Relaxed structures: Rh7Ga

A uniaxial stress strained Rh7Ga along [001]. Positive strain is tensile. The atoms and the rest of the lattice relaxed, so that the only stress is the imposed one.

Rh7Ga (Fm-3m), relaxed in AM05 (VASP):
{"group": "Fm-3m", "cell": {"a": 7.547}, "sites": [["Ga", "4b", 0, 0, 0.5], ["Rh", "4a", 0, 0, 0], ["Rh", "24d", 0, 0.25, 0.25]]}

Rh7Ga (Fm-3m), relaxed in mBEEF (VASP):
{"group": "Fm-3m", "cell": {"a": 7.559}, "sites": [["Ga", "4b", 0, 0, 0.5], ["Rh", "4a", 0, 0, 0], ["Rh", "24d", 0, 0.25, 0.25]]}

Rh7Ga (Fm-3m), relaxed in r2SCAN+rVV10+SOC (our DFT code):
{"group": "Fm-3m", "cell": {"a": 7.574}, "sites": [["Ga", "4b", 0, 0, 0.5], ["Rh", "4a", 0, 0, 0], ["Rh", "24d", 0, 0.25, 0.25]]}

Rh7Ga (Fm-3m), +0.8% uniaxial strain along [001], relaxed in r2SCAN (our DFT code):
{"group": "I4/mmm", "cell": {"a": 5.359, "c": 7.659}, "sites": [["Ga", "2b", 0, 0, 0.5], ["Rh", "2a", 0, 0, 0], ["Rh", "4c", 0, 0.5, 0], ["Rh", "8f", 0.25, 0.25, 0.25]]}

Rh7Ga (Fm-3m), +0.8% uniaxial strain along [001], relaxed in PBEsol (our DFT code):
{"group": "I4/mmm", "cell": {"a": 5.333, "c": 7.622}, "sites": [["Ga", "2b", 0, 0, 0.5], ["Rh", "2a", 0, 0, 0], ["Rh", "4c", 0, 0.5, 0], ["Rh", "8f", 0.25, 0.25, 0.25]]}

Rh7Ga (Fm-3m), +0.8% uniaxial strain along [001], relaxed in r2SCAN+rVV10+SOC (our DFT code):
{"group": "I4/mmm", "cell": {"a": 5.342, "c": 7.635}, "sites": [["Ga", "2b", 0, 0, 0.5], ["Rh", "2a", 0, 0, 0], ["Rh", "4c", 0, 0.5, 0], ["Rh", "8f", 0.25, 0.25, 0.25]]}

Rh7Ga (Fm-3m), +0.8% uniaxial strain along [001], relaxed in HSE06 (our DFT code):
{"group": "I4/mmm", "cell": {"a": 5.334, "c": 7.624}, "sites": [["Ga", "2b", 0, 0, 0.5], ["Rh", "2a", 0, 0, 0], ["Rh", "4c", 0, 0.5, 0], ["Rh", "8f", 0.25, 0.25, 0.25]]}

Rh7Ga (Fm-3m), +1.6% uniaxial strain along [001], relaxed in r2SCAN (our DFT code):
{"group": "I4/mmm", "cell": {"a": 5.345, "c": 7.72}, "sites": [["Ga", "2b", 0, 0, 0.5], ["Rh", "2a", 0, 0, 0], ["Rh", "4c", 0, 0.5, 0], ["Rh", "8f", 0.25, 0.25, 0.25]]}

Rh7Ga (Fm-3m), +1.6% uniaxial strain along [001], relaxed in PBEsol (our DFT code):
{"group": "I4/mmm", "cell": {"a": 5.319, "c": 7.683}, "sites": [["Ga", "2b", 0, 0, 0.5], ["Rh", "2a", 0, 0, 0], ["Rh", "4c", 0, 0.5, 0], ["Rh", "8f", 0.25, 0.25, 0.25]]}

Rh7Ga (Fm-3m), +1.6% uniaxial strain along [001], relaxed in r2SCAN+rVV10+SOC (our DFT code):
{"group": "I4/mmm", "cell": {"a": 5.328, "c": 7.696}, "sites": [["Ga", "2b", 0, 0, 0.5], ["Rh", "2a", 0, 0, 0], ["Rh", "4c", 0, 0.5, 0], ["Rh", "8f", 0.25, 0.25, 0.25]]}

Rh7Ga (Fm-3m), +1.6% uniaxial strain along [001], relaxed in HSE06 (our DFT code):
{"group": "I4/mmm", "cell": {"a": 5.32, "c": 7.685}, "sites": [["Ga", "2b", 0, 0, 0.5], ["Rh", "2a", 0, 0, 0], ["Rh", "4c", 0, 0.5, 0], ["Rh", "8f", 0.25, 0.25, 0.25]]}

Rh7Ga (Fm-3m), +2.4% uniaxial strain along [001], relaxed in r2SCAN (our DFT code):
{"group": "I4/mmm", "cell": {"a": 5.332, "c": 7.781}, "sites": [["Ga", "2b", 0, 0, 0.5], ["Rh", "2a", 0, 0, 0], ["Rh", "4c", 0, 0.5, 0], ["Rh", "8f", 0.25, 0.25, 0.25]]}

Rh7Ga (Fm-3m), +2.4% uniaxial strain along [001], relaxed in PBEsol (our DFT code):
{"group": "I4/mmm", "cell": {"a": 5.306, "c": 7.743}, "sites": [["Ga", "2b", 0, 0, 0.5], ["Rh", "2a", 0, 0, 0], ["Rh", "4c", 0, 0.5, 0], ["Rh", "8f", 0.25, 0.25, 0.25]]}

Rh7Ga (Fm-3m), +2.4% uniaxial strain along [001], relaxed in AM05 (VASP):
{"group": "I4/mmm", "cell": {"a": 5.296, "c": 7.728}, "sites": [["Ga", "2b", 0, 0, 0.5], ["Rh", "2a", 0, 0, 0], ["Rh", "4c", 0, 0.5, 0], ["Rh", "8f", 0.25, 0.25, 0.25]]}

Rh7Ga (Fm-3m), +2.4% uniaxial strain along [001], relaxed in mBEEF (VASP):
{"group": "I4/mmm", "cell": {"a": 5.302, "c": 7.74}, "sites": [["Ga", "2b", 0, 0, 0.5], ["Rh", "2a", 0, 0, 0], ["Rh", "4c", 0, 0.5, 0], ["Rh", "8f", 0.25, 0.25, 0.25]]}

Rh7Ga (Fm-3m), +2.4% uniaxial strain along [001], relaxed in r2SCAN+rVV10+SOC (our DFT code):
{"group": "I4/mmm", "cell": {"a": 5.315, "c": 7.756}, "sites": [["Ga", "2b", 0, 0, 0.5], ["Rh", "2a", 0, 0, 0], ["Rh", "4c", 0, 0.5, 0], ["Rh", "8f", 0.25, 0.25, 0.25]]}

Rh7Ga (Fm-3m), +2.4% uniaxial strain along [001], relaxed in HSE06 (our DFT code):
{"group": "I4/mmm", "cell": {"a": 5.307, "c": 7.745}, "sites": [["Ga", "2b", 0, 0, 0.5], ["Rh", "2a", 0, 0, 0], ["Rh", "4c", 0, 0.5, 0], ["Rh", "8f", 0.25, 0.25, 0.25]]}

Rh7Ga (Fm-3m), +2.4% uniaxial strain along [001], other dimensions held, relaxed in r2SCAN (our DFT code):
{"group": "I4/mmm", "cell": {"a": 5.373, "c": 7.781}, "sites": [["Ga", "2b", 0, 0, 0.5], ["Rh", "2a", 0, 0, 0], ["Rh", "4c", 0, 0.5, 0], ["Rh", "8f", 0.25, 0.25, 0.25]]}

Rh7Ga (Fm-3m), +2.4% uniaxial strain along [001], other dimensions held, relaxed in PBEsol (our DFT code):
{"group": "I4/mmm", "cell": {"a": 5.347, "c": 7.743}, "sites": [["Ga", "2b", 0, 0, 0.5], ["Rh", "2a", 0, 0, 0], ["Rh", "4c", 0, 0.5, 0], ["Rh", "8f", 0.25, 0.25, 0.25]]}

Rh7Ga (Fm-3m), +2.4% uniaxial strain along [001], other dimensions held, relaxed in r2SCAN+rVV10+SOC (our DFT code):
{"group": "I4/mmm", "cell": {"a": 5.356, "c": 7.756}, "sites": [["Ga", "2b", 0, 0, 0.5], ["Rh", "2a", 0, 0, 0], ["Rh", "4c", 0, 0.5, 0], ["Rh", "8f", 0.25, 0.25, 0.25]]}

Rh7Ga (Fm-3m), +2.4% uniaxial strain along [001], other dimensions held, relaxed in HSE06 (our DFT code):
{"group": "I4/mmm", "cell": {"a": 5.348, "c": 7.745}, "sites": [["Ga", "2b", 0, 0, 0.5], ["Rh", "2a", 0, 0, 0], ["Rh", "4c", 0, 0.5, 0], ["Rh", "8f", 0.25, 0.25, 0.25]]}
